Relaxed surfaces of Li18Cd11Sn10S38 (P1)

Miller indices refer to the conventional cell with roughly a = 10.6 Å, b = 12.4 Å, c = 14.7 Å, alpha = 101.0°, beta = 108.2°, gamma = 83.4°. A slab's termination, or an adsorbate's site, needn't be the most stable one. Unless it was free, the lattice is the bulk crystal's, which may come from another functional.

A (-111) slab (22 Cd, 36 Li, 76 S and 20 Sn atoms), relaxed in r2SCAN with the first 77 atoms held:
154
Lattice="15.2147 0 0 -2.8568 16.9966 0 0 0 26.3656" pbc="T T F"
Sn 4.457 16.768 10.492
Cd 5.325 3.213 10.618
S 7.454 4.651 10.679
Cd 15.178 0.012 10.817
S 9.392 1.094 10.816
Cd 11.038 6.752 10.786
S 13.193 8.123 10.826
Cd 1.244 10.157 10.832
S 3.441 11.535 10.813
S 9.038 14.937 10.788
S 2.103 1.307 10.913
Sn 13.067 3.386 10.897
Sn 3.386 6.769 10.919
Sn 8.955 10.2 10.85
Sn -0.745 13.613 10.925
Cd 6.853 13.653 10.893
S -0.105 4.653 11.04
S 5.483 8.006 10.955
S 10.994 11.447 10.977
S 1.303 14.84 11.125
Li 9.085 3.246 11.876
Li 8.377 16.987 11.9
S 5.854 1.139 11.964
S 13.314 1.292 12.038
S 11.261 4.531 12.016
Li 7.186 6.664 12.031
S 9.18 8.079 11.976
Li 12.739 10.18 12.034
S 12.7 14.779 12.049
S 5.005 14.892 12.049
Li 3.719 0.018 12.095
Li 1.645 3.334 12.079
S 3.725 4.692 12.053
Li -0.382 6.817 12.056
S -0.454 11.533 12.112
S 7.358 11.459 12.142
Li 10.592 13.568 12.063
S 1.774 8.04 12.159
Cd 5.16 10.216 12.189
Li 3.033 13.554 12.193
Li 10.044 8.332 14.173
Li 5.643 15.518 14.217
Li 6.418 1.609 14.293
Li 14.031 1.645 14.343
S 8.448 3.006 14.304
Li 11.968 5.048 14.316
S 13.999 6.386 14.302
S 11.987 9.676 14.295
S 9.689 13.132 14.28
S 7.799 16.483 14.251
S 0.93 2.867 14.36
Li 4.428 5.114 14.394
S 6.549 6.436 14.433
Li 0.305 11.896 14.438
Li -1.926 15.22 14.371
S 0.106 16.562 14.369
Li 2.473 8.55 14.502
S 2.498 12.996 14.477
S 4.575 9.936 14.633
S 4.698 2.91 15.402
S 10.244 6.329 15.449
S 0.536 9.7 15.382
Sn 9.475 15.195 15.429
S 11.505 16.493 15.383
Sn 2.645 1.647 15.512
Cd 10.248 1.644 15.505
S 12.393 2.999 15.547
Sn 8.208 5.068 15.5
Sn 13.699 8.464 15.48
Cd 0.573 5.084 15.575
S 2.76 6.4 15.598
Cd 11.511 11.894 15.552
S -1.473 13.155 15.569
Cd 1.828 15.148 15.604
S 4.002 16.561 15.615
Cd 6.4 8.606 15.839
Sn 4.414 12.189 15.829
S 8.558 2.988 7.189
S 6.492 6.235 7.243
S 7.949 16.543 7.239
S -1.068 6.458 7.305
S 12.121 9.764 7.301
S 4.44 9.896 7.279
S 9.993 13.276 7.253
S 1.46 2.991 7.424
S 2.547 13.355 7.435
Li 5.971 15.345 7.553
S 0.694 16.959 7.558
Li 4.508 5.015 7.728
Li 12.165 5.156 7.653
Li 2.486 8.603 7.683
Li 10.11 8.559 7.659
Li 8.059 12.008 7.669
Li 0.514 12.108 7.74
Li 14.586 1.857 7.78
Li -1.333 15.681 7.875
Sn 8.206 4.976 8.39
S 10.249 6.329 8.406
S 0.597 9.803 8.42
S 11.694 16.565 8.392
Cd 10.264 1.709 8.521
Cd 6.122 8.398 8.474
Sn 13.752 8.493 8.49
Sn 4.127 11.926 8.496
S 6.18 13.193 8.466
Sn 9.612 15.316 8.456
S 12.56 2.988 8.584
Cd 0.586 5.017 8.593
S 2.803 6.432 8.631
S 8.289 9.814 8.572
Cd 11.703 11.946 8.553
S -1.322 13.331 8.609
Sn 3.252 2.037 8.845
Cd 2.256 15.509 8.829
Sn 8.482 9.884 17.547
Cd 6.505 13.325 17.656
S 8.677 14.773 17.664
S 2.02 1.259 17.815
Cd 5.211 3.237 17.842
Sn 13.059 3.288 17.848
S 7.45 4.686 17.797
S 13.082 8.071 17.778
Cd 1.137 10.136 17.826
S 10.608 11.204 17.781
Cd 12.201 16.83 17.798
S 9.558 1.045 17.944
Sn 3.291 6.738 17.938
Cd 10.823 6.886 17.889
S 3.298 11.435 17.917
Sn -0.987 13.484 17.912
Sn 4.521 16.846 17.93
S -0.153 4.61 17.983
S 1.075 14.78 18.032
S 5.361 7.97 18.121
Cd 9.42 3.41 18.56
Li 12.562 10.238 18.645
Li 10.439 13.407 18.588
Li -0.365 6.836 18.739
Li 8.631 16.886 18.714
Li 3.802 0.004 18.769
Li 1.71 3.41 18.77
Li 5.039 10.198 18.898
Li 2.923 13.546 18.854
Li 7.228 6.821 18.954
S 7.115 11.317 19.009
S 13.368 1.281 19.09
S 11.454 4.632 19.128
S 1.636 7.977 19.133
S -0.646 11.446 19.103
S 12.479 14.665 19.055
S 4.956 14.825 19.084
S 5.857 1.189 19.19
S 3.652 4.696 19.166
S 9.138 8.132 19.193
